Relaxed structures: Ni2In with Cu on 5 of 16 Ni sites and Sn on 2 of 8 In sites

The cell and atoms relaxed within their starting symmetry. The learned potential PET-MAD chose the sites of any additives.

The crystal (Cu5In6Ni11Sn2), relaxed in r2SCAN:
{"group": "Cm", "cell": {"a": 10.524, "b": 8.469, "c": 9.022, "beta": 124.58}, "sites": [["Cu", "2a", 0.0037, 0.5, 0.9995], ["Cu", "2a", 0.0048, 0, 0.0014], ["Cu", "2a", 0.4157, 0.5, 0.6719], ["Cu", "4b", 0.2498, 0.2496, 0.5005], ["In", "2a", 0.1699, 0.5, 0.6641], ["In", "2a", 0.1775, 0, 0.6675], ["In", "2a", 0.3168, 0.5, 0.3349], ["In", "2a", 0.3174, 0, 0.3386], ["In", "4b", 0.075, 0.2525, 0.8325], ["Ni", "2a", 0.0688, 0, 0.3303], ["Ni", "2a", 0.071, 0.5, 0.3294], ["Ni", "2a", 0.2562, 0, 0.0077], ["Ni", "2a", 0.2603, 0.5, 0.0075], ["Ni", "2a", 0.4189, 0, 0.6704], ["Ni", "4b", 0.1743, 0.2493, 0.1648], ["Ni", "4b", 0.3324, 0.2512, 0.8345], ["Ni", "4b", 0.497, 0.2513, 0.4916], ["Sn", "4b", 0.4311, 0.2491, 0.1644]]}
